Relaxed structures from a DFT study of these cases:
- bis(cyclopentadienyl)cobalt adsorbed on Cu2O(100) with 5.6 bridging OH per nm² (a model of copper's native oxide)
- the reaction O-H* + CoCp2 → O-Co(C5H5)* + CpH (CoCp2 = bis(cyclopentadienyl)cobalt) on Cu2O(100) with 5.6 bridging OH per nm² (a model of copper's native oxide)
- the reaction CoCp2 → C10H9Co* + H* (by C-H scission; CoCp2 = bis(cyclopentadienyl)cobalt) on Cu2O(100) with 5.6 bridging OH per nm² (a model of copper's native oxide)
- the reaction CoCp2 → Co(C5H5)* + C5H5* (CoCp2 = bis(cyclopentadienyl)cobalt) on Cu2O(100) with 5.6 bridging OH per nm² (a model of copper's native oxide)

They can include metastable forms and reference structures, such as a clean host or a free molecule. Learned potentials proposed many of the starting structures, and made any amorphous part.

A slab (Cu64H16O40), relaxed in r2SCAN+rVV10 with the first 56 atoms held:
120
Lattice="11.9648 0 0 0 11.9648 0 0 0 30" pbc="T T F"
H 2.984 0.804 6.008
H 8.967 0.816 6.012
H 5.975 3.802 6.002
H 11.955 3.81 6.005
H 2.991 6.791 6.003
H 8.97 6.787 6
H 5.982 9.79 6.003
H 11.963 9.783 6.015
O 5.976 2.989 6.521
O 11.957 2.994 6.521
O 2.989 5.976 6.522
O 8.971 5.975 6.521
O 5.98 8.975 6.521
O 11.962 8.967 6.53
O 2.984 11.954 6.526
O 8.966 11.963 6.525
Cu 1.565 0.014 7.71
Cu 4.402 0.014 7.711
Cu 7.549 0.019 7.712
Cu 10.384 0.017 7.71
Cu 1.411 3.013 7.706
Cu 4.558 3.011 7.706
Cu 7.394 3.013 7.707
Cu 10.54 3.014 7.707
Cu 1.57 6.001 7.707
Cu 4.406 5.999 7.709
Cu 7.552 5.999 7.706
Cu 10.388 6.001 7.708
Cu 1.416 8.988 7.714
Cu 4.563 8.997 7.707
Cu 7.397 8.995 7.708
Cu 10.542 8.988 7.713
O 5.975 0.001 8.656
O 2.984 2.989 8.651
O 8.967 2.991 8.653
O 5.98 5.982 8.652
O 11.962 5.983 8.652
O 2.992 8.972 8.655
O 8.968 8.971 8.656
O 11.957 11.963 8.655
Cu 2.983 1.487 9.713
Cu 5.978 1.505 9.71
Cu 8.969 1.488 9.714
Cu 11.959 1.503 9.708
Cu 2.985 4.491 9.708
Cu 5.98 4.481 9.716
Cu 8.97 4.493 9.71
Cu 11.96 4.482 9.714
Cu 2.989 7.469 9.715
Cu 5.978 7.486 9.708
Cu 8.969 7.469 9.718
Cu 11.961 7.485 9.71
Cu 2.986 10.476 9.71
Cu 5.977 10.463 9.717
Cu 8.969 10.476 9.71
Cu 11.958 10.46 9.715
O 5.975 2.99 10.79
O 11.959 2.989 10.788
O 2.996 5.977 10.788
O 8.974 5.978 10.793
O 5.97 8.97 10.791
O 11.957 8.97 10.793
O 2.994 11.962 10.789
O 8.973 11.962 10.791
Cu 1.489 2.987 11.86
Cu 4.489 2.986 11.869
Cu 7.468 2.987 11.86
Cu 10.47 2.985 11.865
Cu 1.507 5.976 11.864
Cu 4.485 5.978 11.868
Cu 7.486 5.977 11.87
Cu 10.471 5.974 11.861
Cu 1.484 8.968 11.865
Cu 4.48 8.967 11.869
Cu 7.459 8.966 11.871
Cu 10.463 8.967 11.866
Cu 1.504 11.959 11.864
Cu 4.483 11.958 11.868
Cu 7.486 11.958 11.87
Cu 10.469 11.962 11.861
O 0.004 0 12.925
O 2.988 2.986 12.925
O 8.967 2.986 12.922
O 0.007 5.971 12.924
O 5.986 5.98 12.931
O 2.979 8.968 12.93
O 8.962 8.966 12.933
O 5.986 11.958 12.93
Cu 2.984 1.418 13.878
Cu 8.985 1.41 13.863
Cu 0.012 1.572 13.873
Cu 5.996 1.565 13.876
Cu 0.01 4.398 13.872
Cu 5.995 4.406 13.875
Cu 2.992 4.555 13.877
Cu 8.986 4.562 13.864
Cu 2.978 7.395 13.875
Cu 9.01 7.395 13.883
Cu 0.008 7.543 13.872
Cu 5.976 7.553 13.876
Cu 0.011 10.393 13.875
Cu 5.979 10.386 13.876
Cu 2.967 10.542 13.874
Cu 9.01 10.539 13.88
O 0.085 8.967 15.046
O 5.968 2.986 15.057
O 11.928 2.985 15.064
O 2.924 5.974 15.055
O 8.986 5.972 15.064
O 5.938 8.969 15.061
O 2.909 11.963 15.054
O 8.987 11.963 15.061
H 9.812 0.031 15.562
H 0.767 2.986 15.599
H 6.776 2.987 15.585
H 9.81 5.94 15.566
H 3.707 5.986 15.618
H 6.741 8.968 15.596
H 11.287 8.968 15.635
H 3.688 11.949 15.622

A slab (C5CoCu64H20O40, net moment 3 μB), relaxed in r2SCAN+rVV10 with the first 56 atoms held:
130
Lattice="11.9648 0 0 0 11.9648 0 0 0 30" pbc="T T F"
H 2.984 0.804 6.008
H 8.967 0.816 6.012
H 5.975 3.802 6.002
H 11.955 3.81 6.005
H 2.991 6.791 6.003
H 8.97 6.787 6
H 5.982 9.79 6.003
H 11.963 9.783 6.015
O 5.976 2.989 6.521
O 11.957 2.994 6.521
O 2.989 5.976 6.522
O 8.971 5.975 6.521
O 5.98 8.975 6.521
O 11.962 8.967 6.53
O 2.984 11.954 6.526
O 8.966 11.963 6.525
Cu 1.565 0.014 7.71
Cu 4.402 0.014 7.711
Cu 7.549 0.019 7.712
Cu 10.384 0.017 7.71
Cu 1.411 3.013 7.706
Cu 4.558 3.011 7.706
Cu 7.394 3.013 7.707
Cu 10.54 3.014 7.707
Cu 1.57 6.001 7.707
Cu 4.406 5.999 7.709
Cu 7.552 5.999 7.706
Cu 10.388 6.001 7.708
Cu 1.416 8.988 7.714
Cu 4.563 8.997 7.707
Cu 7.397 8.995 7.708
Cu 10.542 8.988 7.713
O 5.975 0.001 8.656
O 2.984 2.989 8.651
O 8.967 2.991 8.653
O 5.98 5.982 8.652
O 11.962 5.983 8.652
O 2.992 8.972 8.655
O 8.968 8.971 8.656
O 11.957 11.963 8.655
Cu 2.983 1.487 9.713
Cu 5.978 1.505 9.71
Cu 8.969 1.488 9.714
Cu 11.959 1.503 9.708
Cu 2.985 4.491 9.708
Cu 5.98 4.481 9.716
Cu 8.97 4.493 9.71
Cu 11.96 4.482 9.714
Cu 2.989 7.469 9.715
Cu 5.978 7.486 9.708
Cu 8.969 7.469 9.718
Cu 11.961 7.485 9.71
Cu 2.986 10.476 9.71
Cu 5.977 10.463 9.717
Cu 8.969 10.476 9.71
Cu 11.958 10.46 9.715
O 6.023 2.99 10.788
O 11.918 2.99 10.784
O 3.003 5.978 10.789
O 8.984 5.978 10.795
O 0 8.97 10.788
O 5.936 8.97 10.793
O 3.001 11.96 10.792
O 8.978 11.963 10.793
Cu 1.466 2.99 11.823
Cu 4.515 2.989 11.831
Cu 7.441 8.967 11.849
Cu 10.461 8.968 11.845
Cu 1.508 0.018 11.858
Cu 10.475 0.01 11.867
Cu 7.499 2.985 11.884
Cu 10.454 2.986 11.894
Cu 1.516 5.961 11.866
Cu 4.497 5.985 11.86
Cu 7.496 5.988 11.874
Cu 10.479 5.962 11.869
Cu 1.493 8.963 11.857
Cu 4.468 8.969 11.905
Cu 7.491 11.943 11.875
Cu 4.5 11.951 11.854
O 2.989 2.987 12.846
O 0.018 0.041 12.925
O 0.021 5.939 12.928
O 5.991 5.997 12.931
O 8.951 8.966 12.893
O 5.986 11.929 12.933
O 8.974 2.982 12.982
O 2.962 8.96 12.964
Cu 3.049 1.434 13.812
Cu 3.062 4.528 13.832
Cu 11.944 7.536 13.844
Cu 9.009 1.396 13.904
Cu 0.045 1.595 13.897
Cu 6.017 1.552 13.859
Cu 0.049 4.386 13.9
Cu 6.017 4.411 13.859
Cu 9.006 4.57 13.902
Cu 9.009 7.406 13.864
Cu 6.017 7.561 13.891
Cu 6.023 10.365 13.892
Cu 11.931 10.421 13.861
Cu 9.014 10.524 13.865
Cu 2.963 7.416 13.974
Cu 2.927 10.48 13.995
O 11.795 8.972 14.927
O 3.093 0.049 15.025
O 5.998 2.981 15.031
O 3.102 5.905 15.049
O 0.038 2.989 15.108
O 8.995 6.003 15.069
O 6.002 8.963 15.099
O 9.001 11.927 15.069
H 3.965 0.044 15.443
H 3.958 5.904 15.496
H 0.862 2.986 15.611
H 6.807 2.981 15.559
H 9.814 6.014 15.581
H 6.826 8.963 15.603
H 9.818 11.914 15.583
Co 1.46 9.08 15.765
H 4.005 8.175 16.687
C 3.045 8.491 17.07
H 3.301 10.713 17.23
H 1.897 6.593 17.283
C 1.944 7.661 17.419
C 2.677 9.843 17.351
C 0.911 8.492 17.91
C 1.353 9.839 17.857
H 0.781 10.709 18.142
H 11.887 8.165 18.195

A slab (C5CoCu64H20O40, net moment 3 μB), relaxed in r2SCAN+rVV10 with the first 56 atoms held:
130
Lattice="11.9648 0 0 0 11.9648 0 0 0 30" pbc="T T F"
H 2.984 0.804 6.008
H 8.967 0.816 6.012
H 5.975 3.802 6.002
H 11.955 3.81 6.005
H 2.991 6.791 6.003
H 8.97 6.787 6
H -0.001 9.783 6.015
H 5.982 9.79 6.003
O 5.976 2.989 6.521
O 11.957 2.994 6.521
O 2.989 5.976 6.522
O 8.971 5.975 6.521
O 5.98 8.975 6.521
O 11.962 8.967 6.53
O 2.984 11.954 6.526
O 8.966 11.963 6.525
Cu 1.565 0.014 7.71
Cu 4.402 0.014 7.711
Cu 7.549 0.019 7.712
Cu 10.384 0.017 7.71
Cu 1.411 3.013 7.706
Cu 4.558 3.011 7.706
Cu 7.394 3.013 7.707
Cu 10.54 3.014 7.707
Cu 1.57 6.001 7.706
Cu 4.406 5.999 7.708
Cu 7.552 5.999 7.706
Cu 10.388 6.001 7.708
Cu 1.416 8.988 7.714
Cu 4.563 8.997 7.706
Cu 7.397 8.995 7.708
Cu 10.542 8.988 7.713
O 5.975 0.001 8.656
O 2.984 2.988 8.651
O 8.967 2.99 8.653
O 5.98 5.982 8.652
O 11.962 5.983 8.652
O 2.992 8.972 8.655
O 8.968 8.971 8.656
O 11.957 11.963 8.655
Cu 2.983 1.487 9.714
Cu 5.978 1.505 9.71
Cu 8.969 1.488 9.714
Cu 11.958 1.503 9.708
Cu 2.985 4.491 9.708
Cu 5.98 4.481 9.716
Cu 8.97 4.493 9.71
Cu 11.96 4.482 9.714
Cu 2.989 7.469 9.715
Cu 5.978 7.486 9.708
Cu 8.969 7.469 9.718
Cu 11.961 7.485 9.71
Cu 2.986 10.476 9.71
Cu 5.977 10.464 9.717
Cu 8.969 10.476 9.71
Cu 11.958 10.46 9.715
O 6.028 2.991 10.786
O 11.919 2.99 10.785
O 2.992 5.979 10.791
O 8.96 5.977 10.797
O 0 8.969 10.789
O 5.964 8.971 10.79
O 2.99 11.961 10.792
O 8.98 11.963 10.792
Cu 1.47 2.976 11.818
Cu 4.523 2.984 11.83
Cu 1.488 5.96 11.845
Cu 1.501 8.985 11.846
Cu 1.501 0.003 11.869
Cu 7.499 2.988 11.888
Cu 10.456 2.984 11.894
Cu 4.481 5.988 11.866
Cu 7.47 5.989 11.88
Cu 10.454 5.965 11.872
Cu 4.493 8.979 11.892
Cu 7.46 8.965 11.858
Cu 10.469 8.965 11.857
Cu 7.492 11.948 11.872
Cu 4.486 11.952 11.86
Cu 10.47 11.962 11.871
O 2.995 2.976 12.84
O 0.007 0.008 12.935
O 0 5.941 12.925
O 5.966 6 12.942
O 2.983 9.008 12.938
O 8.965 8.966 12.91
O 5.985 11.937 12.924
O 8.977 2.985 12.983
Cu 3.023 1.442 13.836
Cu 2.982 4.527 13.81
Cu 9.001 1.399 13.906
Cu 6.003 1.55 13.861
Cu 0.03 1.576 13.885
Cu 0.05 4.38 13.89
Cu 5.987 4.415 13.87
Cu 8.99 4.57 13.907
Cu 9 7.405 13.876
Cu 2.929 7.473 13.941
Cu 11.942 7.518 13.879
Cu 5.997 7.567 13.897
Cu 6.018 10.38 13.892
Cu 11.96 10.385 13.868
Cu 9.003 10.528 13.875
Cu 2.935 10.537 13.972
O 5.959 2.977 15.03
O 3.045 5.942 14.978
O 11.848 8.956 14.967
O 3.011 0.076 15.066
O 0.044 2.977 15.095
O 8.969 5.999 15.076
O 5.985 8.978 15.095
O 8.984 11.934 15.076
H 3.847 0.087 15.549
H 0.88 2.946 15.577
H 6.753 2.984 15.579
H 2.298 5.943 15.589
H 9.779 6.008 15.601
H 6.803 8.967 15.608
H 9.799 11.923 15.593
Co 1.54 8.832 15.747
H 4.028 9.925 16.636
H 3.651 7.312 16.996
C 3.125 9.482 17.026
C 2.929 8.082 17.221
H 1.781 11.217 17.425
C 1.955 10.153 17.475
C 1.639 7.897 17.784
C 1.048 9.175 17.948
H 1.188 6.952 18.048
H 0.043 9.364 18.296

A slab (C10CoCu64H26O40, net moment 1 μB), relaxed in r2SCAN+rVV10 with the first 56 atoms held:
141
Lattice="11.9648 0 0 0 11.9648 0 0 0 30" pbc="T T F"
H 2.984 0.804 6.008
H 8.967 0.816 6.012
H 5.975 3.802 6.002
H 11.955 3.81 6.005
H 2.991 6.791 6.003
H 8.97 6.787 6
H -0.001 9.783 6.015
H 5.982 9.79 6.003
O 5.976 2.989 6.521
O 11.957 2.994 6.521
O 2.989 5.976 6.522
O 8.971 5.975 6.521
O 5.98 8.975 6.521
O 11.962 8.967 6.53
O 2.984 11.954 6.526
O 8.966 11.963 6.525
Cu 1.565 0.014 7.71
Cu 4.402 0.014 7.711
Cu 7.549 0.019 7.712
Cu 10.384 0.017 7.71
Cu 1.411 3.013 7.706
Cu 4.558 3.011 7.706
Cu 7.394 3.013 7.707
Cu 10.54 3.014 7.707
Cu 1.57 6.001 7.706
Cu 4.406 5.999 7.708
Cu 7.552 5.999 7.706
Cu 10.388 6.001 7.708
Cu 1.416 8.988 7.714
Cu 4.563 8.997 7.706
Cu 7.397 8.995 7.708
Cu 10.542 8.988 7.713
O 5.975 0.001 8.656
O 2.984 2.988 8.651
O 8.967 2.99 8.653
O 5.98 5.982 8.652
O 11.962 5.983 8.652
O 2.992 8.972 8.655
O 8.968 8.971 8.656
O 11.957 11.963 8.655
Cu 2.983 1.487 9.714
Cu 5.978 1.505 9.71
Cu 8.969 1.488 9.714
Cu 11.958 1.503 9.708
Cu 2.985 4.491 9.708
Cu 5.98 4.481 9.716
Cu 8.97 4.493 9.71
Cu 11.96 4.482 9.714
Cu 2.989 7.469 9.715
Cu 5.978 7.486 9.708
Cu 8.969 7.469 9.718
Cu 11.961 7.485 9.71
Cu 2.986 10.476 9.71
Cu 5.977 10.464 9.717
Cu 8.969 10.476 9.71
Cu 11.958 10.46 9.715
O 2.993 -0.001 10.794
O 5.978 2.991 10.792
O 11.911 2.989 10.78
O 2.999 5.975 10.791
O 9.017 5.974 10.796
O 5.927 8.971 10.783
O 11.941 8.974 10.795
O 9.017 11.962 10.789
Cu 1.446 2.988 11.837
Cu 4.467 2.992 11.842
Cu 7.415 8.91 11.849
Cu 4.509 11.962 11.838
Cu 7.516 11.953 11.847
Cu 7.459 2.986 11.881
Cu 10.417 2.981 11.853
Cu 4.491 5.968 11.866
Cu 7.529 5.955 11.88
Cu 1.514 6.067 11.869
Cu 10.528 6.053 11.862
Cu 10.425 8.946 11.85
Cu 1.459 8.995 11.889
Cu 4.443 8.97 11.867
Cu 1.519 11.894 11.892
Cu 10.499 11.892 11.885
O 2.951 2.991 12.889
O 6.005 5.956 12.914
O 8.908 8.86 12.901
O 6.014 11.955 12.903
O 8.945 2.963 12.955
O 0.048 6.206 12.956
O 2.96 8.991 12.958
O 0.03 11.805 12.96
Cu 11.933 4.527 13.72
Cu 3.08 1.42 13.836
Cu 0.014 1.483 13.765
Cu 5.97 1.572 13.844
Cu 2.883 4.568 13.831
Cu 5.989 10.368 13.838
Cu 8.87 10.457 13.801
Cu 8.937 1.368 13.866
Cu 5.932 4.397 13.874
Cu 9.15 4.529 13.897
Cu 9.136 7.317 13.88
Cu 2.941 7.393 13.867
Cu 5.939 7.517 13.869
Cu 11.872 7.862 13.863
Cu 3.136 10.577 13.869
Cu 11.846 10.27 14.011
O 11.785 3.007 14.766
O 5.966 8.949 15.035
O 8.823 11.869 14.987
O 3.264 0.031 15.059
O 5.918 2.977 15.052
O 9.335 5.931 15.079
O 2.788 5.97 15.066
H 4.174 0.057 15.386
H 10.243 5.896 15.428
H 5.073 2.957 15.518
H 5.14 8.973 15.533
C 11.814 9.028 15.46
H 0.325 3.09 15.583
H 3.563 5.939 15.64
H 9.6 11.774 15.554
H 1.074 5.822 15.865
H 11.048 0.99 16.045
H 9.64 8.941 16.05
H 2.018 9.065 16.053
O 0.192 5.648 16.245
C 10.68 8.86 16.345
C 0.988 8.916 16.352
H 1.656 0.455 16.6
C 11.415 0.49 16.931
H 0.06 6.381 16.862
C 0.806 0.245 17.236
Co 11.792 10.375 17.225
C 0.567 8.492 17.655
C 11.118 8.466 17.652
H 9.551 11.912 18.042
C 10.63 11.916 17.996
H 10.478 8.237 18.492
H 1.209 8.302 18.503
C 0.861 11.611 18.545
C 11.512 11.474 19.031
H 1.764 11.305 19.053
H 11.216 11.016 19.962

A slab (C10CoCu64H26O40, net moment 1 μB), relaxed in r2SCAN+rVV10 with the first 56 atoms held:
141
Lattice="11.9648 0 0 0 11.9648 0 0 0 30" pbc="T T F"
H 2.984 0.804 6.008
H 8.967 0.816 6.012
H 5.975 3.802 6.002
H 11.955 3.81 6.005
H 2.991 6.791 6.003
H 8.97 6.787 6
H 5.982 9.79 6.003
H 11.963 9.783 6.015
O 5.976 2.989 6.521
O 11.957 2.994 6.521
O 2.989 5.976 6.522
O 8.971 5.975 6.521
O 5.98 8.975 6.521
O 11.962 8.967 6.53
O 2.984 11.954 6.526
O 8.966 11.963 6.525
Cu 1.565 0.014 7.71
Cu 4.402 0.014 7.711
Cu 7.549 0.019 7.712
Cu 10.384 0.017 7.71
Cu 1.411 3.013 7.706
Cu 4.558 3.011 7.706
Cu 7.394 3.013 7.707
Cu 10.54 3.014 7.707
Cu 1.57 6.001 7.707
Cu 4.406 5.999 7.709
Cu 7.552 5.999 7.706
Cu 10.388 6.001 7.708
Cu 1.416 8.988 7.714
Cu 4.563 8.997 7.707
Cu 7.397 8.995 7.708
Cu 10.542 8.988 7.713
O 5.975 0.001 8.656
O 2.984 2.989 8.651
O 8.967 2.991 8.653
O 5.98 5.982 8.652
O 11.962 5.983 8.652
O 2.992 8.972 8.655
O 8.968 8.971 8.656
O 11.957 11.963 8.655
Cu 2.983 1.487 9.713
Cu 5.978 1.505 9.71
Cu 8.969 1.488 9.714
Cu 11.959 1.503 9.708
Cu 2.985 4.491 9.708
Cu 5.98 4.481 9.716
Cu 8.97 4.493 9.71
Cu 11.96 4.482 9.714
Cu 2.989 7.469 9.715
Cu 5.978 7.486 9.708
Cu 8.969 7.469 9.718
Cu 11.961 7.485 9.71
Cu 2.986 10.476 9.71
Cu 5.977 10.463 9.717
Cu 8.969 10.476 9.71
Cu 11.958 10.46 9.715
O 5.986 2.991 10.792
O 11.949 2.989 10.789
O 3 5.978 10.787
O 8.952 5.978 10.794
O 5.962 8.97 10.792
O 11.938 8.969 10.791
O 3.009 11.963 10.788
O 8.996 11.962 10.791
Cu 1.503 5.958 11.848
Cu 1.527 0.001 11.871
Cu 4.512 0.001 11.85
Cu 10.491 0.004 11.864
Cu 1.478 2.988 11.861
Cu 4.495 3.003 11.865
Cu 7.475 2.98 11.871
Cu 10.463 2.976 11.873
Cu 4.478 5.982 11.881
Cu 7.468 5.982 11.88
Cu 10.451 5.956 11.858
Cu 1.464 8.975 11.866
Cu 4.469 8.965 11.866
Cu 7.449 8.976 11.872
Cu 10.438 8.967 11.857
Cu 7.511 11.959 11.871
O 0.03 0.003 12.929
O 2.986 3.013 12.914
O 8.968 2.97 12.943
O 0.001 5.921 12.901
O 2.965 8.977 12.925
O 8.948 8.979 12.936
O 6.009 11.963 12.924
O 5.972 5.986 12.951
Cu 11.865 10.345 13.792
Cu 3.085 10.576 13.827
Cu 3.092 1.449 13.86
Cu 9.01 1.404 13.904
Cu 6.019 1.573 13.872
Cu 11.924 1.581 13.871
Cu 6.002 4.41 13.89
Cu 11.938 4.376 13.89
Cu 2.947 4.565 13.888
Cu 8.964 4.553 13.875
Cu 2.919 7.388 13.852
Cu 8.959 7.398 13.871
Cu 11.92 7.485 13.853
Cu 5.948 7.562 13.891
Cu 5.97 10.392 13.874
Cu 9.011 10.543 13.902
O 3.156 0.023 15.028
O 11.732 8.926 14.973
O 5.99 2.984 15.067
O 11.841 2.974 15.087
O 2.814 5.986 15.057
O 8.924 5.977 15.055
O 5.885 8.985 15.073
O 8.983 11.956 15.094
H 4.011 0.014 15.477
H 6.806 2.988 15.583
H 9.734 5.978 15.58
H 6.675 8.977 15.627
H 9.772 -0.001 15.654
H 0.65 2.958 15.664
H 3.557 6.019 15.672
H 0.435 8.996 15.672
H 0.768 11.633 15.745
H 3.075 9.093 15.991
C 0.548 11.571 16.802
H 10.768 10.184 16.922
H 1.19 7.451 17.02
C 2.806 8.994 17.036
C 11.474 10.833 17.418
H 2.15 0.924 17.65
C 1.819 8.134 17.573
C 1.295 0.289 17.827
H 4.264 10.391 18.015
C 3.458 9.68 18.12
Co 1.428 10.182 18.062
C 11.653 10.971 18.828
C 1.78 8.38 18.978
C 0.738 11.914 19.073
C 2.848 9.275 19.321
H 11.055 10.487 19.587
H 1.104 7.914 19.68
H 1.093 0.263 20.042
H 3.082 9.63 20.312
